Relaxed surfaces of Zr3TiC4 (R-3m)

Miller indices refer to the conventional cell with roughly a = 3.3 Å, c = 31.9 Å. A slab's termination, or an adsorbate's site, needn't be the most stable one. Unless it was free, the lattice is the bulk crystal's, which may come from another functional.

A (01-18) slab (16 C, 4 Ti and 12 Zr atoms), relaxed in RPBE:
32
Lattice="3.2911 0 0 0 13.1261 0 0 0 22.105" pbc="T T F"
C 0 3.264 7.51
C 0 13.012 7.491
Zr 1.646 1.581 7.57
C 0 9.63 7.598
Zr 1.646 11.319 7.603
Zr 1.646 4.944 7.663
C 0 6.592 7.682
Ti 1.646 8.088 7.82
C 1.646 1.589 9.834
Zr 0 3.267 9.885
C 1.646 4.934 9.928
C 1.646 8.032 9.909
Zr 0 9.711 9.932
C 1.646 11.375 9.873
Zr 0 13.042 9.87
Ti 0 6.473 9.952
Zr 1.646 1.61 12.173
C 0 3.29 12.196
Ti 1.646 4.849 12.153
C 0 6.387 12.177
Zr 1.646 8.055 12.22
Zr 1.646 11.406 12.235
C 0 13.072 12.232
C 0 9.732 12.271
Ti 0 3.234 14.285
C 1.646 4.73 14.423
Zr 0 6.377 14.442
Zr 0 0.003 14.502
C 1.646 1.692 14.507
Zr 0 9.741 14.535
C 1.646 8.058 14.595
C 1.646 11.436 14.614

A (01-18) slab with H added as an adsorbate (32 C, 1 H, 8 Ti and 24 Zr atoms), relaxed in RPBE with the first 32 atoms held:
65
Lattice="6.5823 0 0 0 13.1261 0 0 0 22.105" pbc="T T F"
C 0 13.012 6.241
C 3.291 13.012 6.241
Zr 1.646 1.581 6.32
Zr 4.937 1.581 6.32
C 0 3.264 6.26
C 3.291 3.264 6.26
C 0 9.63 6.348
C 3.291 9.63 6.348
Zr 1.646 4.944 6.413
Zr 4.937 4.944 6.413
C 0 6.592 6.432
C 3.291 6.592 6.432
Zr 1.646 11.319 6.353
Zr 4.937 11.319 6.353
Ti 1.646 8.088 6.57
Ti 4.937 8.088 6.57
C 1.646 1.589 8.584
C 4.937 1.589 8.584
Zr 0 3.267 8.635
Zr 3.291 3.267 8.635
C 1.646 11.375 8.623
C 4.937 11.375 8.623
Zr 0 13.042 8.62
Zr 3.291 13.042 8.62
C 1.646 4.934 8.678
C 4.937 4.934 8.678
Ti 0 6.473 8.702
Ti 3.291 6.473 8.702
C 1.646 8.032 8.659
C 4.937 8.032 8.659
Zr 0 9.711 8.682
Zr 3.291 9.711 8.682
Zr 1.646 1.615 10.949
Zr 4.937 1.606 10.917
Ti 1.646 4.858 10.905
Ti 4.937 4.865 10.884
C 3.292 6.389 10.926
C 6.581 6.389 10.926
C 0 3.287 10.953
C 3.291 3.287 10.953
Zr 1.646 8.055 10.965
Zr 4.937 8.055 10.966
C -0.001 9.731 11.02
C 3.292 9.731 11.02
Zr 1.646 11.398 10.983
Zr 4.937 11.39 10.973
C 0.003 13.072 10.997
C 3.288 13.072 10.997
Ti 3.343 3.268 13.011
Ti 6.53 3.268 13.011
C 4.937 1.696 13.246
C 4.937 4.737 13.164
C 1.646 4.753 13.163
Zr 0.004 6.387 13.188
Zr 3.287 6.387 13.188
Zr 3.318 13.086 13.238
Zr 6.556 13.086 13.238
C 1.646 1.693 13.297
C 1.646 8.061 13.34
C 4.937 8.06 13.34
Zr 0.003 9.731 13.281
Zr 3.289 9.731 13.281
C 1.646 11.425 13.358
C 4.937 11.434 13.353
H 1.646 1.817 14.415

A (01-18) slab with N added as an adsorbate (32 C, 1 N, 8 Ti and 24 Zr atoms), relaxed in RPBE with the first 32 atoms held:
65
Lattice="6.5823 0 0 0 13.1261 0 0 0 22.105" pbc="T T F"
C 0 13.012 6.241
C 3.291 13.012 6.241
Zr 1.646 1.581 6.32
Zr 4.937 1.581 6.32
C 0 3.264 6.26
C 3.291 3.264 6.26
C 0 9.63 6.348
C 3.291 9.63 6.348
Zr 1.646 4.944 6.413
Zr 4.937 4.944 6.413
C 0 6.592 6.432
C 3.291 6.592 6.432
Zr 1.646 11.319 6.353
Zr 4.937 11.319 6.353
Ti 1.646 8.088 6.57
Ti 4.937 8.088 6.57
C 1.646 1.589 8.584
C 4.937 1.589 8.584
Zr 0 3.267 8.635
Zr 3.291 3.267 8.635
C 1.646 11.375 8.623
C 4.937 11.375 8.623
Zr 0 13.042 8.62
Zr 3.291 13.042 8.62
C 1.646 4.934 8.678
C 4.937 4.934 8.678
Ti 0 6.473 8.702
Ti 3.291 6.473 8.702
C 1.646 8.032 8.659
C 4.937 8.032 8.659
Zr 0 9.711 8.682
Zr 3.291 9.711 8.682
Zr 1.646 1.619 10.921
Zr 4.937 1.625 10.903
C 0.001 3.288 10.943
C 3.29 3.288 10.943
Ti 1.646 4.85 10.894
Ti 4.937 4.856 10.893
C 3.295 6.383 10.924
C 6.578 6.383 10.924
Zr 1.646 8.054 10.973
Zr 4.937 8.052 10.966
C 3.295 9.728 11.027
C 6.578 9.728 11.027
Zr 1.646 11.399 10.994
Zr 4.937 11.399 11.001
C 0 13.08 11
C 3.291 13.08 11
Ti 0.01 3.253 13.026
Ti 3.281 3.253 13.026
Zr 3.35 0.077 13.249
Zr 6.524 0.077 13.249
C 4.937 1.671 13.24
C 1.646 4.717 13.152
C 4.937 4.703 13.163
Zr 0 6.36 13.186
Zr 3.291 6.36 13.186
C 1.646 1.686 13.26
C 1.646 7.988 13.308
Zr 3.325 9.669 13.31
Zr 6.549 9.669 13.31
C 4.937 11.433 13.342
C 1.646 11.453 13.338
C 4.937 8.055 13.361
N 1.646 10.956 14.513

A (01-18) slab with N added as an adsorbate (32 C, 1 N, 8 Ti and 24 Zr atoms), relaxed in RPBE with the first 32 atoms held:
65
Lattice="6.5823 0 0 0 13.1261 0 0 0 22.105" pbc="T T F"
C 0 13.012 6.241
C 3.291 13.012 6.241
Zr 1.646 1.581 6.32
Zr 4.937 1.581 6.32
C 0 3.264 6.26
C 3.291 3.264 6.26
C 0 9.63 6.348
C 3.291 9.63 6.348
Zr 1.646 4.944 6.413
Zr 4.937 4.944 6.413
C 0 6.592 6.432
C 3.291 6.592 6.432
Zr 1.646 11.319 6.353
Zr 4.937 11.319 6.353
Ti 1.646 8.088 6.57
Ti 4.937 8.088 6.57
C 1.646 1.589 8.584
C 4.937 1.589 8.584
Zr 0 3.267 8.635
Zr 3.291 3.267 8.635
C 1.646 11.375 8.623
C 4.937 11.375 8.623
Zr 0 13.042 8.62
Zr 3.291 13.042 8.62
C 1.646 4.934 8.678
C 4.937 4.934 8.678
Ti 0 6.473 8.702
Ti 3.291 6.473 8.702
C 1.646 8.032 8.659
C 4.937 8.032 8.659
Zr 0 9.711 8.682
Zr 3.291 9.711 8.682
Zr 1.646 1.612 10.935
Zr 4.937 1.597 10.923
Ti 1.646 4.86 10.901
Ti 4.937 4.875 10.867
C 0 6.389 10.924
C 3.291 6.389 10.924
C 3.292 3.292 10.954
C 6.581 3.292 10.954
Zr 1.646 8.057 10.961
Zr 4.937 8.062 10.962
C 3.297 9.729 11.018
C 6.577 9.729 11.018
Zr 1.646 11.405 10.991
Zr 4.937 11.396 10.974
C 0 13.071 10.994
C 3.291 13.071 10.994
Ti 3.397 3.307 13.011
Ti 6.477 3.307 13.011
C 4.937 4.735 13.14
C 4.937 1.701 13.235
C 1.646 4.727 13.18
Zr 0.009 6.402 13.188
Zr 3.282 6.402 13.188
C 1.646 8.049 13.33
C 4.937 8.029 13.342
Zr 0.002 9.721 13.279
Zr 3.289 9.721 13.279
C 1.646 11.361 13.323
Zr 3.337 13.045 13.278
Zr 6.537 13.045 13.278
C 1.645 1.749 13.366
C 4.937 11.438 13.391
N 1.646 1.13 14.466
